Relaxed surfaces of Zn3Fe5 (R-3m)

Miller indices refer to the conventional cell with roughly a = 4.1 Å, c = 20.2 Å. A slab's termination, or an adsorbate's site, needn't be the most stable one. Unless it was free, the lattice is the bulk crystal's, which may come from another functional.

A (01-18) slab (25 Fe and 15 Zn atoms, net moment 66.1 μB), relaxed in r2SCAN:
40
Lattice="4.1313 0 0 0 11.6453 0 0 0 22.4481" pbc="T T F"
Zn 2.066 1.404 6.952
Zn 2.066 10.071 6.959
Fe 2.066 4.246 7.123
Zn 0 5.672 7.058
Fe 2.066 7.176 7.153
Fe 0 11.639 7.238
Fe 0 2.79 7.283
Fe 0 8.597 7.27
Fe 2.066 5.621 9.081
Fe 2.066 8.599 9.076
Fe 0 1.331 9.2
Zn 2.066 2.746 9.186
Fe 0 4.232 9.221
Zn 0 7.059 9.186
Zn 0 10.102 9.246
Fe 2.066 11.581 9.174
Fe 0 2.733 11.212
Zn 2.066 4.196 11.237
Fe 0 5.663 11.224
Zn 2.066 7.129 11.211
Fe 0 8.593 11.236
Fe 2.066 10.013 11.176
Zn 0 11.486 11.224
Fe 2.066 1.313 11.272
Zn 0 1.224 13.202
Fe 0 7.093 13.227
Fe 0 9.994 13.248
Zn 0 4.267 13.262
Zn 2.066 8.58 13.262
Fe 2.066 11.39 13.274
Fe 2.066 2.726 13.372
Fe 2.066 5.705 13.367
Fe 0 2.729 15.178
Fe 0 8.536 15.165
Fe 0 11.332 15.211
Fe 2.066 4.15 15.295
Fe 2.066 7.08 15.325
Zn 0 5.654 15.39
Zn 2.066 1.255 15.489
Zn 2.066 9.922 15.496

A (11-20) slab (25 Fe and 15 Zn atoms, net moment 66.4 μB), relaxed in r2SCAN:
40
Lattice="7.0904 0 0 -2.4072 6.7386 0 0 0 22.4027" pbc="T T F"
Zn 2.336 0.866 6.922
Zn 2.347 5.872 6.922
Zn 0 0 7.045
Fe 4.76 1.723 7.147
Fe 0.01 2.546 7.086
Fe 4.673 4.193 7.086
Fe -0.077 5.015 7.147
Fe 2.342 3.369 7.173
Fe 3.545 0 9.033
Fe 5.892 0.838 9.128
Fe 1.137 1.671 9.107
Fe 3.547 5.067 9.107
Fe -1.209 5.901 9.128
Zn 3.559 2.522 9.213
Zn -1.204 3.369 9.175
Zn 1.124 4.216 9.213
Zn 0 0 11.201
Zn 2.369 0.822 11.201
Fe 4.821 1.691 11.201
Fe 0.037 2.532 11.201
Fe 2.342 3.369 11.201
Fe 4.647 4.207 11.201
Fe -0.138 5.048 11.201
Zn 2.314 5.917 11.201
Zn 3.559 2.522 13.19
Zn -1.204 3.369 13.228
Zn 1.124 4.216 13.19
Fe 5.892 0.838 13.274
Fe 1.137 1.671 13.296
Fe 3.547 5.067 13.296
Fe -1.209 5.901 13.274
Fe 3.545 0 13.369
Fe 2.342 3.369 15.23
Fe 4.76 1.723 15.255
Fe 0.01 2.546 15.317
Fe 4.673 4.193 15.317
Fe -0.077 5.015 15.255
Zn 0 0 15.358
Zn 2.336 0.866 15.481
Zn 2.347 5.872 15.481

A (1 0 -1 10) slab (30 Fe and 18 Zn atoms, net moment 79 μB), relaxed in r2SCAN:
48
Lattice="4.1313 0 0 0 13.6681 0 0 0 24.5182" pbc="T T F"
Fe 0 7.154 7.193
Zn 0 9.666 7.492
Fe 2.066 2.95 7.69
Zn 2.066 5.563 7.806
Fe 0 12.094 8.125
Fe 2.066 8.032 8.293
Zn 0 1.257 8.355
Fe 0 3.708 8.833
Fe 2.066 10.593 8.758
Zn 2.066 13.218 8.941
Fe 0 6.108 9.297
Zn 0 8.566 9.712
Fe 2.066 1.896 9.757
Zn 2.066 4.431 10.049
Fe 0 11.026 10.164
Fe 2.066 6.9 10.461
Fe 0 13.505 10.509
Fe 2.066 9.323 10.933
Zn 0 2.281 11.099
Zn 2.066 11.874 11.24
Fe 0 4.772 11.423
Fe 2.066 0.595 11.846
Zn 0 7.301 11.852
Fe 2.066 3.086 12.267
Fe 0 9.822 12.251
Zn 2.066 5.606 12.666
Fe 0 12.312 12.672
Fe 2.066 8.136 13.095
Zn 0 1.034 13.278
Zn 2.066 10.627 13.419
Fe 0 3.585 13.585
Fe 2.066 13.07 14.009
Fe 0 6.008 14.058
Fe 2.066 1.882 14.354
Zn 0 8.476 14.47
Zn 2.066 4.342 14.806
Fe 0 11.012 14.761
Fe 2.066 6.799 15.221
Zn 0 13.358 15.577
Fe 2.066 9.2 15.685
Fe 0 2.315 15.76
Fe 0 4.876 16.225
Zn 2.066 11.651 16.163
Fe 2.066 0.814 16.393
Zn 0 7.344 16.712
Fe 0 9.958 16.828
Zn 2.066 3.241 17.027
Fe 2.066 5.753 17.326

A (11-26) slab (30 Fe and 18 Zn atoms, net moment 79.8 μB), relaxed in r2SCAN:
48
Lattice="7.1557 0 0 2.3852 7.8519 0 0 0 24.614" pbc="T T F"
Fe 7.333 4.25 7.309
Fe 4.913 4.936 7.484
Zn 3.641 0.951 7.601
Zn 2.445 5.558 7.888
Fe 1.326 1.997 7.962
Zn 5.895 2.371 8.179
Fe 7.157 6.448 8.38
Fe 4.724 6.993 8.74
Fe 3.555 3.222 8.751
Zn 9.492 7.843 8.972
Fe 1.234 3.946 9.351
Fe 4.819 0.649 9.743
Zn 5.977 4.541 9.717
Zn 2.408 1.366 10.146
Fe 3.583 5.29 10.127
Fe 7.135 2.138 10.528
Fe 8.356 6.075 10.517
Fe 4.75 2.758 10.945
Zn 5.943 6.701 11.027
Fe 3.513 7.418 11.345
Zn 2.409 3.455 11.484
Zn 5.961 0.339 11.928
Fe 7.188 4.263 11.896
Fe 4.776 4.85 12.258
Fe 3.573 1.072 12.356
Fe 1.16 1.659 12.718
Zn 2.388 5.583 12.686
Zn 5.939 2.467 13.13
Fe 7.22 6.356 13.269
Zn 4.79 7.073 13.587
Fe 3.598 3.164 13.669
Fe 1.213 3.784 14.086
Fe 2.378 7.699 14.097
Fe 4.765 0.632 14.487
Zn 5.941 4.556 14.468
Zn 2.371 1.381 14.897
Fe 3.529 5.273 14.871
Fe 7.114 1.976 15.263
Zn 8.397 5.931 15.642
Fe 4.794 2.7 15.863
Fe 6.01 6.781 15.874
Fe 3.576 7.326 16.234
Zn 2.453 3.551 16.435
Zn 5.903 0.364 16.726
Fe 7.022 3.925 16.652
Zn 4.707 4.971 17.013
Fe 3.435 0.986 17.13
Fe 1.015 1.672 17.305

A (10-17) slab (25 Fe and 15 Zn atoms, net moment 65.6 μB), relaxed in r2SCAN with the first 16 atoms held:
40
Lattice="4.1313 0 0 -2.0657 10.6901 0 0 0 25.0131" pbc="T T F"
Zn 2.066 5.102 10.422
Zn 0 9.444 10.722
Fe 0 3.167 10.932
Fe 2.066 7.503 11.239
Fe 2.066 1.154 11.54
Fe 0 5.495 11.84
Fe 2.066 9.831 12.147
Zn 2.066 3.554 12.357
Zn 0 7.896 12.657
Zn 0 1.548 12.957
Fe 2.066 5.961 13.167
Fe 0 10.297 13.474
Fe 0 3.948 13.774
Fe 2.066 8.289 14.075
Fe 2.066 1.935 14.382
Zn 0 6.348 14.592
Fe 0 5.849 7.158
Fe 2.066 10.466 7.499
Fe 2.066 4.229 7.698
Zn 0 8.711 7.907
Zn 0 2.312 8.055
Zn 2.066 6.756 8.295
Fe 2.066 0.423 8.694
Fe 0 4.607 9.053
Fe 2.066 9.032 9.346
Fe 2.066 2.717 9.597
Fe 0 7.028 9.87
Zn 0 0.788 10.113
Zn 2.066 10.663 14.903
Zn 2.066 4.347 15.196
Fe 0 8.746 15.45
Fe 0 2.4 15.685
Fe 2.066 6.823 15.993
Fe 2.066 0.439 16.314
Fe 0 4.662 16.609
Zn 2.066 9.168 16.946
Zn 2.066 2.785 17.22
Zn 0 7.061 17.388
Fe 0 1.012 17.563
Fe 2.066 5.33 17.8

A (21-31) slab (40 Fe and 24 Zn atoms, net moment 105.7 μB), relaxed in r2SCAN with the first 24 atoms held:
64
Lattice="7.0904 0 0 3.4796 10.3169 0 0 0 24.7669" pbc="T T F"
Fe 2.342 4.128 10.443
Fe 7.1 3.312 10.61
Fe 4.775 2.498 10.776
Zn 2.333 1.644 10.951
Zn 7.09 0.827 11.118
Zn 4.757 0.011 11.285
Fe 5.795 9.473 11.459
Fe 3.47 8.659 11.625
Fe 8.228 7.843 11.792
Fe 5.896 7.027 11.959
Fe 3.571 6.213 12.125
Zn 8.22 5.358 12.3
Zn 5.887 4.542 12.467
Zn 3.554 3.725 12.634
Fe 1.112 2.871 12.808
Fe 5.877 2.057 12.975
Fe 3.545 1.241 13.142
Fe 1.213 0.425 13.308
Fe 9.458 9.928 13.475
Zn 7.016 9.073 13.649
Zn 4.683 8.257 13.816
Zn 9.44 7.44 13.983
Fe 6.999 6.585 14.158
Fe 4.674 5.772 14.324
Zn 0.25 0.079 7.182
Zn 8.352 9.545 7.278
Fe 5.85 8.775 7.507
Fe 3.518 7.907 7.626
Fe 8.301 7.073 7.769
Fe 5.942 6.273 7.92
Fe 3.599 5.475 8.114
Zn 8.283 4.58 8.169
Zn 5.92 3.74 8.392
Zn 3.544 2.905 8.53
Fe 1.091 2.049 8.744
Fe 5.83 1.25 8.863
Fe 3.47 0.445 8.978
Fe 4.708 9.929 9.337
Fe 9.488 9.118 9.464
Zn 7.06 8.298 9.638
Zn 4.708 7.443 9.813
Zn 2.355 6.623 9.982
Fe 7.009 5.783 10.083
Fe 4.678 4.958 10.261
Fe 2.336 4.967 14.556
Fe 7.089 4.118 14.678
Fe 4.758 3.303 14.841
Zn 2.328 2.465 14.94
Zn 7.064 1.624 15.125
Zn 4.705 0.793 15.258
Fe 5.755 10.286 15.468
Fe 3.501 9.45 15.679
Fe 8.306 8.655 15.961
Fe 5.919 7.851 16.064
Fe 3.555 6.985 16.171
Zn 8.193 6.184 16.448
Zn 5.843 5.33 16.536
Fe 8.167 3.576 16.821
Zn 3.501 4.456 16.801
Fe 5.809 2.792 17.009
Fe 3.454 1.952 17.15
Fe 1.148 1.129 17.305
Fe 5.811 0.331 17.414
Zn 6.81 9.81 17.628

A (12-38) slab (45 Fe and 27 Zn atoms, net moment 119.7 μB), relaxed in r2SCAN:
72
Lattice="8.2062 0 0 4.0464 10.108 0 0 0 23.7182" pbc="T T F"
Zn 8.053 2.47 7.171
Fe 8.214 7.546 7.194
Zn 3.925 7.551 7.151
Zn 8.049 10.028 7.155
Fe 4.061 2.506 7.26
Fe 3.957 4.991 7.289
Fe 8.171 5.01 7.281
Fe 4.065 10.034 7.318
Zn 6.092 6.149 8.022
Zn 6.055 1.031 8.106
Zn 1.93 3.486 8.172
Fe 6.053 3.64 8.171
Fe 6.09 8.617 8.226
Fe 2.009 0.96 8.255
Fe 10.154 6.004 8.346
Fe 10.121 8.548 8.278
Fe 4.032 6.592 9.449
Fe 3.988 1.611 9.456
Fe 8.179 1.607 9.5
Fe 8.099 4.164 9.487
Fe 8.103 9.245 9.506
Zn 3.942 4.089 9.561
Zn 8.047 6.693 9.563
Zn 4.025 9.132 9.616
Fe 6.088 0.007 10.57
Zn 6.086 2.55 10.601
Fe 5.969 7.571 10.632
Fe 1.973 2.503 10.673
Fe 10.069 5.016 10.691
Fe 6.064 5.086 10.66
Zn 10.15 7.548 10.692
Zn 6.041 10.093 10.683
Zn 4.022 0.787 11.844
Fe 8.101 0.789 11.823
Fe 7.996 8.367 11.764
Fe 3.99 3.33 11.859
Zn 8.093 3.33 11.859
Zn 3.957 5.874 11.874
Fe 8.085 5.872 11.895
Fe 4.03 8.402 11.954
Fe 6.117 1.644 13.027
Fe 6.006 4.158 13.045
Zn 5.985 6.676 13.035
Zn 10.082 9.221 13.026
Fe 1.916 1.575 13.059
Zn 1.894 4.111 13.117
Fe 10.098 6.654 13.149
Fe 6.057 9.198 13.086
Zn 8.001 7.637 14.103
Fe 8.086 2.497 14.232
Zn 4.038 2.572 14.158
Fe 8.007 5.054 14.218
Fe 3.923 7.524 14.212
Zn 12.185 10.076 14.155
Fe 3.948 0.069 14.269
Fe 3.992 5.05 14.262
Fe 6.032 0.657 15.372
Fe 10.111 8.221 15.44
Fe 1.927 3.021 15.547
Zn 6.05 3.175 15.546
Fe 5.97 5.701 15.463
Fe 5.936 8.152 15.492
Zn 10.131 5.629 15.612
Zn 1.887 0.512 15.696
Fe 4.023 1.67 16.429
Fe 8.014 1.651 16.437
Fe 7.961 6.735 16.4
Fe 3.919 4.155 16.458
Zn 8.133 4.191 16.547
Fe 3.812 9.223 16.525
Zn 3.977 6.741 16.563
Zn 8.101 9.218 16.567

A (0 2 -2 13) slab (45 Fe and 27 Zn atoms, net moment 119 μB), relaxed in r2SCAN with the first 27 atoms held:
72
Lattice="4.1313 0 0 2.0657 20.4624 0 0 0 24.5223" pbc="T T F"
Fe 2.066 7.631 10.447
Zn 4.131 6.165 10.572
Fe 2.066 4.699 10.698
Fe 4.131 3.309 10.912
Zn 2.066 1.837 11.03
Fe 4.131 0.372 11.156
Zn 4.131 19.369 11.282
Fe 2.066 17.897 11.401
Fe 4.131 16.507 11.615
Zn 2.066 15.041 11.74
Fe 4.131 13.575 11.865
Fe 2.066 12.185 12.079
Zn 4.131 10.713 12.198
Fe 2.066 9.247 12.324
Zn 4.131 7.782 12.45
Fe 2.066 6.31 12.568
Fe 4.131 4.92 12.782
Zn 2.066 3.454 12.907
Fe 4.131 1.988 13.033
Fe 2.066 0.598 13.247
Zn 2.066 19.589 13.365
Fe 4.131 18.123 13.491
Zn 2.066 16.658 13.617
Fe 4.131 15.186 13.736
Fe 2.066 13.796 13.95
Zn 4.131 12.33 14.075
Fe 2.066 10.864 14.2
Fe 4.131 18.962 7.206
Zn 2.066 20.348 7.202
Zn 4.131 16.142 7.336
Fe 2.066 17.567 7.534
Zn 4.131 13.181 7.625
Fe 2.066 14.764 7.752
Fe 4.131 10.365 8.123
Fe 2.066 11.772 8.096
Zn 2.066 8.869 8.166
Fe 4.131 7.457 8.381
Zn 4.131 4.589 8.566
Fe 2.066 6.008 8.665
Zn 4.131 1.704 8.91
Fe 2.066 3.214 8.853
Fe 2.066 0.173 9.004
Fe 2.066 19.207 9.348
Zn 4.131 17.705 9.407
Fe 2.066 16.288 9.568
Fe 4.131 14.897 9.682
Fe 4.131 11.957 9.911
Zn 2.066 13.452 9.925
Fe 4.131 9.01 10.194
Zn 2.066 10.453 10.171
Zn 2.066 8.044 14.478
Fe 4.131 9.489 14.455
Zn 2.066 5.047 14.724
Fe 4.131 6.542 14.731
Fe 4.131 3.603 14.958
Fe 2.066 2.214 15.087
Zn 4.131 0.778 15.21
Fe 2.066 18.259 15.498
Fe 4.131 19.652 15.459
Fe 2.066 15.332 15.763
Zn 4.131 16.895 15.863
Fe 2.066 12.496 15.982
Zn 4.131 13.932 16.08
Fe 4.131 11.049 16.272
Fe 4.131 8.129 16.518
Zn 2.066 9.631 16.477
Fe 2.066 6.72 16.556
Fe 2.066 3.746 16.916
Zn 4.131 5.319 17.021
Fe 2.066 0.921 17.084
Zn 4.131 2.356 17.28
Fe 2.066 19.849 17.262

A (0001) slab (20 Fe and 12 Zn atoms, net moment 52.1 μB), relaxed in r2SCAN with the first 14 atoms held:
32
Lattice="4.1313 0 0 0 7.1557 0 0 0 27.4943" pbc="T T F"
Fe 0 2.385 11.271
Fe 2.066 5.963 11.271
Fe 0 0 12.015
Fe 2.066 3.578 12.015
Zn 2.066 1.193 12.886
Zn 0 4.77 12.886
Fe 0 2.385 13.747
Fe 2.066 5.963 13.747
Zn 0 0 14.608
Zn 2.066 3.578 14.608
Fe 2.066 1.193 15.479
Fe 0 4.77 15.479
Fe 0 2.385 16.224
Fe 2.066 5.963 16.224
Fe 0 7.144 7.364
Zn 2.066 1.382 7.816
Zn 0 4.663 7.973
Fe 2.066 6.079 8.679
Fe 0 2.302 8.819
Fe 2.066 3.602 9.413
Fe 0 7.14 9.653
Zn 2.066 1.232 10.388
Zn 0 4.73 10.432
Zn 2.066 3.618 17.063
Zn 0 7.116 17.106
Fe 2.066 1.208 17.841
Fe 0 4.746 18.082
Fe 2.066 6.046 18.676
Fe 0 2.269 18.816
Zn 2.066 3.686 19.521
Zn 0 6.966 19.678
Fe 2.066 1.205 20.131

A (12-32) slab (40 Fe and 24 Zn atoms, net moment 106.3 μB), relaxed in r2SCAN:
64
Lattice="8.2062 0 0 -1.9665 8.9745 0 0 0 24.8778" pbc="T T F"
Fe 4.165 8.485 7.335
Zn 4.099 1.075 7.382
Fe 0.013 1.04 7.549
Zn 2.124 2.521 7.735
Fe 6.222 2.348 7.872
Zn 0.058 3.824 7.968
Fe 4.251 3.814 8.114
Fe 2.233 5.206 8.336
Fe 6.227 5.2 8.544
Zn 0.178 6.668 8.632
Fe 4.208 6.555 8.875
Fe 2.286 8.007 8.853
Zn 6.276 7.941 9.044
Fe 2.133 0.427 9.214
Zn 6.244 0.47 9.599
Fe 0.157 1.87 9.74
Fe 4.108 1.966 9.736
Fe 2.116 3.394 10.062
Zn 6.245 3.27 10.223
Fe 0.08 4.763 10.372
Zn 4.219 4.699 10.511
Zn 2.181 6.173 10.669
Fe 6.276 6.127 10.838
Fe 0.051 7.59 11.058
Fe 4.274 7.518 11.196
Zn 4.117 0.003 11.289
Fe -1.947 8.966 11.469
Zn 2.099 1.402 11.655
Fe 6.205 1.37 11.896
Zn 0.082 2.828 12.109
Fe 4.173 2.785 12.075
Fe 2.163 4.233 12.351
Fe 6.157 4.247 12.527
Zn 0.031 5.652 12.768
Fe 4.147 5.694 12.803
Fe 2.115 7.11 12.982
Zn 6.22 7.077 13.223
Fe 0.094 8.488 13.408
Zn 4.202 8.477 13.589
Fe 4.046 0.962 13.682
Fe 0.062 0.889 13.819
Fe 2.044 2.353 14.04
Zn 6.139 2.306 14.209
Zn 4.101 3.78 14.367
Fe 0.034 3.717 14.505
Zn 2.074 5.209 14.654
Fe 6.203 5.085 14.816
Fe 4.212 6.513 15.142
Fe -0.044 6.609 15.138
Zn 2.075 8.01 15.279
Fe 6.186 8.053 15.664
Zn 2.044 0.538 15.834
Fe 6.033 0.472 16.025
Fe 4.112 1.924 16.002
Zn -0.065 1.811 16.246
Fe 2.093 3.28 16.334
Fe 6.086 3.274 16.542
Fe 4.069 4.665 16.764
Zn 0.056 4.656 16.91
Fe 2.097 6.131 17.006
Zn 6.196 5.959 17.143
Fe 0.1 7.439 17.328
Zn 4.221 7.405 17.496
Fe 2.188 8.969 17.543

A (10-11) slab (30 Fe and 18 Zn atoms, net moment 77.9 μB), relaxed in r2SCAN:
48
Lattice="7.0904 0 0 2.4072 7.9042 0 0 0 24.7063" pbc="T T F"
Zn 2.64 7.844 7.241
Zn 4.859 0.7 7.539
Zn 6.131 4.599 7.557
Fe 2.366 1.377 7.986
Fe 3.65 5.448 7.983
Fe 8.282 6.074 8.344
Fe 7.047 2.204 8.363
Fe 4.624 2.931 8.667
Fe 5.924 6.82 8.697
Fe 2.374 3.595 9.221
Fe 3.705 7.514 9.366
Fe 6.048 0.298 9.703
Fe 7.217 4.292 9.721
Zn 3.591 1.059 10.151
Zn 4.787 5.032 10.172
Zn 1.2 1.808 10.596
Zn 2.41 5.732 10.593
Zn 5.906 2.507 10.946
Zn 7.157 6.465 11.015
Fe 3.507 3.246 11.467
Fe 4.765 7.193 11.544
Fe 8.29 3.961 11.92
Fe 2.413 7.893 11.917
Fe 4.749 0.713 12.353
Fe 5.952 4.665 12.353
Fe 2.401 1.437 12.789
Fe 3.614 5.369 12.786
Fe 7.14 2.137 13.162
Fe 8.398 6.084 13.24
Zn 4.747 2.865 13.691
Zn 5.999 6.823 13.76
Zn 2.404 3.599 14.113
Zn 3.614 7.523 14.111
Zn 7.118 4.298 14.534
Zn 5.907 0.367 14.555
Fe 3.45 1.129 15.004
Fe 4.688 5.039 14.986
Fe 1.109 1.817 15.34
Fe 2.441 5.735 15.485
Fe 5.981 2.51 16.009
Fe 7.28 6.399 16.039
Fe 4.858 7.126 16.344
Fe 3.622 3.256 16.362
Fe 0.041 0.049 16.72
Fe 8.255 3.883 16.723
Zn 5.773 4.732 17.149
Zn 4.638 0.726 17.167
Zn 2.174 1.487 17.466

A (11-29) slab (35 Fe and 21 Zn atoms, net moment 92.6 μB), relaxed in r2SCAN with the first 22 atoms held:
56
Lattice="7.1557 0 0 -1.1926 9.1097 0 0 0 24.5671" pbc="T T F"
Zn 3.578 0.411 10.27
Fe 0 3.716 10.519
Fe 3.578 6.931 10.685
Fe 1.193 1.042 10.855
Fe 4.77 4.262 11.026
Fe 1.193 7.477 11.191
Zn 5.963 1.673 11.441
Zn 2.385 4.894 11.612
Zn 5.963 8.115 11.784
Fe 3.578 2.311 12.033
Fe 0 5.526 12.199
Fe 3.578 8.746 12.369
Fe 1.193 2.857 12.54
Fe 4.77 6.072 12.705
Zn 2.385 0.268 12.955
Zn 5.963 3.489 13.126
Zn 2.385 6.71 13.298
Fe 0 0.906 13.547
Fe 3.578 4.121 13.713
Fe 0 7.341 13.883
Fe 4.77 1.452 14.054
Fe 1.193 4.667 14.219
Zn -0.966 9.035 7.171
Zn 3.671 3.166 7.336
Fe 0.092 6.568 7.619
Fe 4.876 0.694 7.718
Fe 1.352 4.104 7.848
Fe 4.832 7.136 8.036
Fe 2.43 1.144 8.173
Zn 5.949 4.455 8.233
Zn 2.394 7.643 8.453
Zn 0.029 1.937 8.635
Fe 3.554 5.146 8.934
Fe 0.06 8.327 9.244
Fe 4.823 2.448 9.369
Fe 1.201 5.707 9.555
Fe 4.782 8.912 9.658
Zn 2.405 3.074 9.934
Zn 5.959 6.247 10.107
Zn 4.746 8.033 14.42
Zn 2.383 2.146 14.637
Zn 5.936 5.273 14.755
Fe 2.391 8.608 15.064
Fe -0.024 2.683 15.169
Fe 3.557 5.951 15.358
Fe 1.234 0.045 15.561
Fe 4.783 3.209 15.795
Zn 1.208 6.624 16.086
Zn 6.005 0.723 16.294
Fe 5.903 7.177 16.391
Zn 2.447 3.983 16.506
Fe 3.519 1.218 16.691
Fe -0.088 4.389 16.817
Fe 3.545 7.677 16.964
Fe 1.079 1.953 17.082
Zn 4.726 5.203 17.393
